Relaxed structures from a DFT study of As on Si's site at the Frank partial of interstitial type in Si (Fd-3m)

They can include metastable forms and reference structures, such as a clean host or a free molecule. Learned potentials proposed many of the starting structures, and made any amorphous part.

The defect in the dipole's cell (AsSi623, net moment 1 μB), relaxed in r2SCAN:
624
Lattice="20.0514 -20.3168 -0.0005 20.2121 20.3168 -0.0013 0 0 15.3992" pbc="T T T"
Si 25.355 -12.39 0.021
Si 18.64 -9.754 0.018
Si 14.105 -9.155 0.003
Si 20.89 -9.009 0.039
Si 14.131 -6.763 0.042
Si 25.56 6.777 0.042
Si 18.803 9.021 0.039
Si 25.589 9.17 0.002
Si 21.053 9.767 0.018
Si 14.34 12.401 0.022
Si 25.37 -10.046 0.059
Si 27.655 -9.517 0.104
Si 27.651 -7.135 0.12
Si 20.916 -6.658 0.08
Si 29.917 -6.554 0.133
Si 23.195 -5.972 0.101
Si 16.364 -5.893 0.067
Si 23.237 -3.597 0.141
Si 16.381 -3.513 0.119
Si 11.803 -2.806 0.12
Si 18.657 -2.736 0.129
Si 21.032 2.749 0.129
Si 27.882 2.818 0.118
Si 23.308 3.527 0.119
Si 16.45 3.608 0.141
Si 23.328 5.906 0.067
Si 16.495 5.983 0.101
Si 9.775 6.564 0.133
Si 18.775 6.67 0.079
Si 12.04 7.146 0.12
Si 12.038 9.528 0.104
Si 14.323 10.057 0.059
Si 29.931 -4.155 0.178
Si 25.523 -2.889 0.17
Si 18.707 -0.364 0.194
Si 20.981 0.377 0.194
Si 14.165 2.899 0.169
Si 9.757 4.167 0.177
Si 25.51 -0.47 0.283
Si 14.176 0.479 0.281
Si 11.917 -0.291 0.426
Si 27.767 0.304 0.427
Si 8.305 -1.34 1.472
Si 31.377 1.358 1.476
Si 6.017 -1.138 1.597
Si 33.659 1.137 1.614
Si 19.75 -19.147 1.748
Si 35.849 -1.951 1.74
Si 33.739 -1.122 1.66
Si 5.956 1.124 1.655
Si 3.847 1.956 1.739
Si 37.815 1.987 1.736
Si 22.094 18.346 1.73
Si 19.947 19.158 1.749
Si 17.556 -15.988 1.835
Si 6.398 -4.774 1.839
Si 8.514 -3.636 1.84
Si 31.173 3.654 1.839
Si 33.29 4.786 1.838
Si 22.14 16.003 1.834
Si 24.116 -16.06 1.868
Si 19.752 -15.199 1.852
Si 13.066 -13.201 1.865
Si 26.44 -13.25 1.945
Si 19.747 -12.868 1.897
Si 15.25 -12.225 1.887
Si 21.983 -12.142 1.919
Si 15.261 -9.866 1.924
Si 10.803 -9.571 1.889
Si 17.492 -9.014 1.946
Si 10.864 -7.195 1.886
Si 33.333 -4.731 1.899
Si 35.63 -4.25 1.869
Si 6.361 4.741 1.898
Si 28.829 7.206 1.884
Si 22.202 9.028 1.946
Si 28.893 9.582 1.888
Si 24.432 9.88 1.924
Si 17.711 12.155 1.918
Si 24.444 12.239 1.886
Si 19.948 12.88 1.896
Si 26.628 13.216 1.865
Si 13.252 13.26 1.945
Si 19.946 15.211 1.853
Si 28.738 -10.437 2.032
Si 22.004 -9.807 1.961
Si 24.281 -9.181 1.986
Si 30.999 -7.49 2.042
Si 24.303 -6.818 2.022
Si 17.512 -6.652 1.988
Si 26.584 -6.201 2.049
Si 12.976 -6.021 1.97
Si 19.775 -5.881 2.008
Si 12.971 -3.588 2.035
Si 26.716 3.601 2.035
Si 19.916 5.894 2.008
Si 26.716 6.034 1.969
Si 13.107 6.212 2.048
Si 22.179 6.665 1.988
Si 15.387 6.83 2.022
Si 8.692 7.5 2.042
Si 15.412 9.193 1.986
Si 17.688 9.82 1.96
Si 10.953 10.447 2.032
Si 26.619 -3.794 2.085
Si 19.808 -3.517 2.05
Si 28.897 -3.148 2.139
Si 22.095 -2.789 2.069
Si 15.228 -2.729 2.051
Si 22.119 -0.413 2.126
Si 17.57 0.426 2.126
Si 24.461 2.741 2.05
Si 17.594 2.802 2.069
Si 10.791 3.159 2.137
Si 19.881 3.53 2.05
Si 13.069 3.804 2.084
Si 15.305 -0.335 2.179
Si 24.383 0.348 2.18
Si 28.807 -0.711 2.428
Si 10.879 0.721 2.426
Si 8.829 -0.069 3.335
Si 30.859 0.077 3.336
Si 5.042 -1.931 3.544
Si 32.531 -1.588 3.576
Si 2.887 -1.161 3.646
Si 36.805 1.169 3.644
Si 7.155 1.596 3.576
Si 34.654 1.946 3.551
Si 20.76 -18.341 3.679
Si 36.848 -1.144 3.662
Si 2.846 1.153 3.662
Si 18.934 18.352 3.677
Si 20.828 -15.999 3.773
Si 23.046 -15.261 3.796
Si 16.457 -15.221 3.765
Si 16.419 -12.899 3.807
Si 23.074 -12.947 3.841
Si 18.634 -12.095 3.826
Si 11.949 -10.228 3.815
Si 9.715 -6.542 3.801
Si 5.194 -4.221 3.755
Si 9.738 -4.153 3.788
Si 32.246 -3.874 3.82
Si 7.444 3.882 3.819
Si 29.948 4.167 3.788
Si 34.5 4.236 3.751
Si 29.978 6.555 3.8
Si 32.106 7.724 3.794
Si 27.746 10.24 3.814
Si 21.061 12.108 3.825
Si 27.799 12.605 3.794
Si 23.275 12.914 3.807
Si 16.619 12.957 3.841
Si 23.237 15.236 3.765
Si 16.651 15.27 3.797
Si 18.867 16.009 3.773
Si 25.354 -12.391 3.87
Si 25.369 -10.047 3.909
Si 18.64 -9.754 3.868
Si 14.105 -9.156 3.853
Si 20.89 -9.009 3.889
Si 14.131 -6.764 3.892
Si 20.916 -6.658 3.929
Si 16.364 -5.893 3.917
Si 23.328 5.906 3.917
Si 18.774 6.67 3.929
Si 25.562 6.777 3.891
Si 18.803 9.021 3.889
Si 25.589 9.17 3.852
Si 21.053 9.767 3.867
Si 14.322 10.058 3.909
Si 14.339 12.402 3.87
Si 27.654 -9.518 3.953
Si 27.651 -7.136 3.97
Si 29.915 -6.555 3.982
Si 23.196 -5.971 3.951
Si 29.933 -4.158 4.028
Si 23.238 -3.596 3.991
Si 16.381 -3.513 3.969
Si 25.524 -2.888 4.019
Si 11.803 -2.807 3.97
Si 18.657 -2.736 3.979
Si 18.708 -0.364 4.043
Si 20.982 0.377 4.043
Si 21.033 2.749 3.979
Si 27.885 2.819 3.969
Si 14.165 2.899 4.019
Si 23.309 3.527 3.968
Si 16.45 3.608 3.991
Si 9.756 4.167 4.027
Si 16.495 5.984 3.951
Si 9.775 6.564 3.982
Si 12.039 7.146 3.97
Si 12.037 9.528 3.953
Si 25.511 -0.468 4.132
Si 14.176 0.479 4.131
Si 11.917 -0.292 4.275
Si 27.769 0.305 4.276
Si 8.304 -1.341 5.322
Si 31.383 1.354 5.322
Si 6.016 -1.138 5.447
Si 33.738 -1.113 5.502
Si 5.953 1.124 5.505
Si 33.669 1.149 5.452
Si 19.746 -19.147 5.599
Si 35.846 -1.948 5.585
Si 3.843 1.956 5.588
Si 37.812 1.984 5.578
Si 22.094 18.346 5.58
Si 19.947 19.158 5.597
Si 24.116 -16.061 5.718
Si 17.555 -15.99 5.683
Si 19.751 -15.2 5.702
Si 13.066 -13.202 5.716
Si 19.746 -12.868 5.746
Si 15.249 -12.224 5.736
Si 10.803 -9.571 5.74
Si 10.864 -7.195 5.737
Si 6.398 -4.774 5.689
Si 33.333 -4.732 5.747
Si 35.628 -4.248 5.717
Si 8.514 -3.637 5.69
Si 31.176 3.651 5.688
Si 6.36 4.741 5.747
Si 33.291 4.788 5.684
Si 28.829 7.208 5.735
Si 28.892 9.583 5.739
Si 24.444 12.239 5.736
Si 19.947 12.88 5.746
Si 26.628 13.215 5.715
Si 19.945 15.212 5.702
Si 22.14 16.004 5.684
Si 26.439 -13.25 5.795
Si 21.983 -12.142 5.769
Si 15.261 -9.866 5.774
Si 22.004 -9.807 5.811
Si 24.281 -9.181 5.836
Si 17.492 -9.014 5.796
Si 17.512 -6.652 5.838
Si 12.976 -6.022 5.821
Si 26.716 6.035 5.819
Si 22.179 6.666 5.838
Si 22.202 9.028 5.796
Si 15.411 9.194 5.836
Si 17.688 9.818 5.811
Si 24.432 9.88 5.774
Si 17.712 12.154 5.768
Si 13.252 13.259 5.795
Si 28.738 -10.438 5.882
Si 30.999 -7.49 5.891
Si 24.303 -6.818 5.872
Si 26.584 -6.201 5.898
Si 19.775 -5.881 5.858
Si 26.619 -3.794 5.934
Si 12.971 -3.588 5.885
Si 19.808 -3.517 5.9
Si 22.095 -2.789 5.919
Si 15.228 -2.729 5.901
Si 24.461 2.742 5.9
Si 17.594 2.802 5.918
Si 19.881 3.531 5.9
Si 26.717 3.601 5.883
Si 13.069 3.804 5.934
Si 19.916 5.894 5.857
Si 13.107 6.212 5.898
Si 15.387 6.83 5.872
Si 8.692 7.5 5.892
Si 10.953 10.447 5.882
Si 28.898 -3.149 5.987
Si 22.119 -0.413 5.976
Si 15.305 -0.335 6.029
Si 24.384 0.348 6.029
Si 17.57 0.426 5.976
Si 10.791 3.159 5.987
Si 28.809 -0.711 6.276
Si 10.879 0.721 6.275
Si 8.829 -0.069 7.184
Si 30.86 0.078 7.182
Si 5.041 -1.931 7.394
Si 32.533 -1.587 7.419
Si 7.155 1.596 7.424
Si 34.653 1.946 7.399
Si 20.758 -18.342 7.528
Si 2.886 -1.161 7.495
Si 36.85 -1.143 7.506
Si 2.844 1.153 7.513
Si 36.805 1.17 7.491
Si 18.935 18.352 7.526
Si 20.828 -15.999 7.622
Si 23.046 -15.261 7.645
Si 16.457 -15.221 7.612
Si 5.193 -4.221 7.605
Si 9.738 -4.153 7.638
Si 29.948 4.168 7.633
Si 34.5 4.237 7.598
Si 29.978 6.555 7.65
Si 32.106 7.725 7.644
Si 27.799 12.605 7.645
Si 23.237 15.236 7.614
Si 16.651 15.27 7.643
Si 18.867 16.009 7.622
Si 16.419 -12.898 7.656
Si 23.074 -12.947 7.691
Si 25.354 -12.391 7.72
Si 18.634 -12.095 7.675
Si 11.949 -10.228 7.667
Si 18.64 -9.754 7.717
Si 14.105 -9.155 7.703
Si 20.89 -9.008 7.739
Si 14.131 -6.763 7.742
Si 9.715 -6.542 7.652
Si 32.247 -3.873 7.668
Si 7.444 3.882 7.669
Si 25.561 6.778 7.741
Si 18.803 9.022 7.739
Si 25.589 9.17 7.702
Si 21.053 9.767 7.717
Si 27.746 10.241 7.666
Si 21.061 12.108 7.675
Si 14.339 12.402 7.72
Si 23.275 12.914 7.657
Si 16.619 12.957 7.69
Si 25.369 -10.047 7.759
Si 27.654 -9.518 7.803
Si 27.651 -7.136 7.819
Si 20.916 -6.657 7.779
Si 29.916 -6.555 7.831
Si 23.196 -5.971 7.8
Si 16.364 -5.893 7.767
Si 23.238 -3.596 7.841
Si 16.381 -3.513 7.818
Si 11.803 -2.807 7.82
Si 18.657 -2.736 7.829
Si 21.032 2.749 7.829
Si 27.886 2.82 7.818
Si 23.308 3.527 7.818
Si 16.45 3.608 7.84
Si 23.328 5.907 7.766
Si 16.495 5.984 7.8
Si 9.775 6.564 7.832
Si 18.774 6.671 7.779
Si 12.039 7.146 7.82
Si 12.037 9.528 7.803
Si 14.322 10.058 7.759
Si 29.934 -4.158 7.876
Si 25.524 -2.887 7.868
Si 18.707 -0.364 7.893
Si 20.981 0.377 7.893
Si 14.164 2.899 7.868
Si 9.756 4.167 7.877
Si 25.512 -0.468 7.982
Si 14.176 0.479 7.981
Si 11.917 -0.292 8.125
Si 27.771 0.306 8.124
Si 8.304 -1.34 9.171
Si 31.377 1.357 9.168
Si 6.017 -1.138 9.296
Si 33.744 -1.12 9.344
Si 33.661 1.139 9.294
Si 35.852 -1.951 9.429
Si 5.956 1.124 9.354
Si 3.847 1.956 9.436
Si 37.811 1.988 9.422
Si 22.094 18.346 9.43
Si 19.946 19.158 9.446
Si 19.746 -19.147 9.45
Si 17.556 -15.987 9.53
Si 6.398 -4.774 9.539
Si 8.514 -3.636 9.54
Si 31.173 3.654 9.536
Si 33.29 4.788 9.528
Si 22.14 16.004 9.533
Si 24.116 -16.06 9.567
Si 19.753 -15.199 9.551
Si 13.065 -13.2 9.566
Si 26.439 -13.25 9.644
Si 19.747 -12.868 9.596
Si 15.25 -12.224 9.585
Si 21.983 -12.142 9.618
Si 15.261 -9.865 9.624
Si 10.803 -9.571 9.591
Si 17.492 -9.014 9.646
Si 10.864 -7.195 9.587
Si 33.334 -4.73 9.595
Si 35.63 -4.25 9.566
Si 6.361 4.741 9.597
Si 28.828 7.207 9.584
Si 22.202 9.028 9.645
Si 28.892 9.583 9.59
Si 24.432 9.88 9.624
Si 17.711 12.155 9.619
Si 24.444 12.239 9.585
Si 19.948 12.88 9.596
Si 26.628 13.216 9.565
Si 13.252 13.26 9.645
Si 19.945 15.212 9.551
Si 28.738 -10.437 9.731
Si 22.005 -9.806 9.661
Si 24.281 -9.181 9.686
Si 31 -7.49 9.74
Si 24.303 -6.817 9.722
Si 17.512 -6.652 9.688
Si 26.585 -6.2 9.748
Si 12.976 -6.021 9.671
Si 19.775 -5.881 9.707
Si 12.972 -3.588 9.735
Si 19.808 -3.517 9.75
Si 24.46 2.742 9.75
Si 19.881 3.53 9.75
Si 26.715 3.602 9.73
Si 19.916 5.894 9.707
Si 26.715 6.035 9.669
Si 13.107 6.212 9.748
Si 22.179 6.665 9.687
Si 15.387 6.83 9.722
Si 8.692 7.5 9.742
Si 15.412 9.193 9.686
Si 17.688 9.82 9.661
Si 10.954 10.447 9.732
Si 26.619 -3.792 9.784
Si 28.899 -3.15 9.836
Si 22.095 -2.789 9.768
Si 15.228 -2.729 9.75
Si 22.118 -0.413 9.825
Si 17.569 0.426 9.825
Si 17.594 2.802 9.768
Si 10.791 3.159 9.837
Si 13.069 3.805 9.784
Si 15.305 -0.335 9.878
Si 24.382 0.348 9.878
Si 28.805 -0.711 10.129
Si 10.879 0.721 10.125
Si 8.829 -0.069 11.034
Si 30.863 0.076 11.027
Si 5.043 -1.931 11.244
Si 34.688 1.964 11.21
Si 32.533 -1.588 11.257
Si 2.888 -1.161 11.345
Si 36.828 1.163 11.346
Si 7.156 1.596 11.274
Si 20.765 -18.34 11.376
Si 36.852 -1.148 11.351
Si 2.849 1.153 11.361
Si 34.499 4.249 11.447
Si 18.94 18.35 11.378
Si 20.83 -15.998 11.472
Si 23.047 -15.26 11.495
Si 16.463 -15.221 11.462
Si 16.418 -12.898 11.506
Si 23.075 -12.946 11.54
Si 18.635 -12.096 11.525
Si 11.95 -10.228 11.517
Si 9.714 -6.541 11.502
Si 5.194 -4.221 11.454
Si 9.738 -4.152 11.488
Si 32.248 -3.877 11.52
Si 7.444 3.882 11.519
Si 29.944 4.167 11.481
Si 29.976 6.555 11.501
Si 32.104 7.724 11.493
Si 27.745 10.241 11.515
Si 21.061 12.108 11.524
Si 27.799 12.605 11.494
Si 23.276 12.914 11.506
Si 16.619 12.959 11.542
Si 23.237 15.236 11.464
Si 16.65 15.274 11.495
Si 18.868 16.008 11.473
Si 25.355 -12.39 11.57
Si 25.37 -10.046 11.608
Si 18.64 -9.754 11.567
Si 14.105 -9.155 11.552
Si 20.89 -9.009 11.589
Si 14.131 -6.763 11.592
Si 20.916 -6.658 11.629
Si 16.364 -5.893 11.617
Si 23.327 5.906 11.616
Si 18.774 6.67 11.629
Si 25.56 6.777 11.591
Si 18.803 9.021 11.589
Si 25.589 9.17 11.552
Si 21.053 9.767 11.567
Si 14.323 10.057 11.609
Si 14.34 12.401 11.569
Si 27.655 -9.517 11.653
Si 27.652 -7.134 11.669
Si 29.917 -6.555 11.681
Si 23.196 -5.971 11.65
Si 29.933 -4.156 11.727
Si 23.238 -3.596 11.69
Si 16.381 -3.513 11.668
Si 25.524 -2.887 11.718
Si 11.803 -2.806 11.67
Si 18.657 -2.736 11.679
Si 18.707 -0.364 11.743
Si 20.981 0.377 11.743
Si 21.032 2.749 11.679
Si 27.88 2.822 11.667
Si 14.165 2.899 11.718
Si 23.308 3.527 11.668
Si 16.45 3.608 11.69
Si 9.757 4.167 11.727
Si 16.495 5.983 11.65
Si 9.775 6.564 11.682
Si 12.04 7.146 11.67
Si 12.038 9.528 11.653
Si 25.507 -0.467 11.832
Si 14.176 0.479 11.831
Si 11.917 -0.291 11.975
Si 27.764 0.309 11.973
Si 8.305 -1.34 13.022
Si 31.362 1.348 13.034
Si 6.017 -1.137 13.147
Si 33.726 -1.171 13.201
Si 5.956 1.124 13.204
As 33.703 1.143 13.161
Si 19.758 -19.148 13.297
Si 35.863 -1.941 13.285
Si 3.847 1.956 13.287
Si 37.827 1.99 13.276
Si 22.097 18.345 13.28
Si 19.95 19.158 13.297
Si 24.117 -16.06 13.418
Si 17.559 -15.986 13.382
Si 19.756 -15.198 13.402
Si 13.066 -13.2 13.415
Si 19.748 -12.867 13.446
Si 15.251 -12.225 13.435
Si 10.802 -9.569 13.44
Si 10.864 -7.194 13.436
Si 6.398 -4.774 13.389
Si 33.333 -4.735 13.447
Si 35.627 -4.244 13.417
Si 8.514 -3.636 13.389
Si 31.174 3.661 13.383
Si 6.361 4.741 13.447
Si 33.291 4.785 13.381
Si 28.825 7.209 13.434
Si 28.892 9.584 13.439
Si 24.444 12.239 13.435
Si 19.948 12.879 13.446
Si 26.628 13.216 13.415
Si 19.946 15.211 13.402
Si 22.141 16.003 13.383
Si 26.44 -13.249 13.494
Si 21.984 -12.141 13.468
Si 15.261 -9.866 13.474
Si 22.005 -9.806 13.511
Si 24.282 -9.18 13.535
Si 17.492 -9.015 13.496
Si 17.512 -6.652 13.538
Si 12.976 -6.02 13.52
Si 26.714 6.035 13.519
Si 22.179 6.665 13.537
Si 22.202 9.028 13.495
Si 15.412 9.193 13.536
Si 17.688 9.818 13.511
Si 24.432 9.88 13.473
Si 17.712 12.154 13.468
Si 13.253 13.256 13.494
Si 28.738 -10.437 13.581
Si 31 -7.489 13.591
Si 24.303 -6.817 13.572
Si 26.585 -6.199 13.598
Si 19.775 -5.881 13.557
Si 26.619 -3.792 13.634
Si 12.972 -3.587 13.585
Si 19.808 -3.518 13.6
Si 22.095 -2.789 13.618
Si 15.228 -2.729 13.6
Si 24.459 2.742 13.6
Si 17.594 2.802 13.618
Si 19.881 3.53 13.6
Si 26.714 3.602 13.584
Si 13.069 3.804 13.634
Si 19.916 5.894 13.557
Si 13.107 6.212 13.598
Si 15.388 6.83 13.572
Si 8.692 7.5 13.592
Si 10.954 10.447 13.582
Si 28.899 -3.147 13.686
Si 22.118 -0.414 13.675
Si 15.305 -0.335 13.728
Si 24.382 0.348 13.73
Si 17.569 0.426 13.675
Si 10.791 3.159 13.687
Si 28.802 -0.707 13.97
Si 10.879 0.721 13.975
Si 8.829 -0.069 14.884
Si 30.853 0.075 14.896
Si 5.042 -1.931 15.094
Si 32.525 -1.587 15.135
Si 7.156 1.596 15.124
Si 20.764 -18.34 15.229
Si 2.888 -1.161 15.196
Si 36.854 -1.151 15.217
Si 2.849 1.153 15.212
Si 36.839 1.16 15.188
Si 34.699 1.959 15.158
Si 18.942 18.349 15.226
Si 20.83 -15.998 15.323
Si 23.047 -15.26 15.345
Si 16.463 -15.221 15.313
Si 5.194 -4.221 15.304
Si 9.738 -4.152 15.337
Si 29.946 4.163 15.337
Si 34.498 4.249 15.298
Si 29.977 6.553 15.347
Si 32.104 7.724 15.344
Si 27.799 12.605 15.344
Si 23.237 15.236 15.314
Si 16.65 15.274 15.345
Si 18.869 16.007 15.322
Si 16.419 -12.897 15.357
Si 23.075 -12.946 15.391
Si 18.635 -12.096 15.375
Si 11.95 -10.228 15.364
Si 9.714 -6.541 15.351
Si 32.246 -3.879 15.367
Si 7.444 3.882 15.369
Si 27.745 10.241 15.364
Si 21.061 12.108 15.375
Si 23.276 12.914 15.356
Si 16.619 12.959 15.389
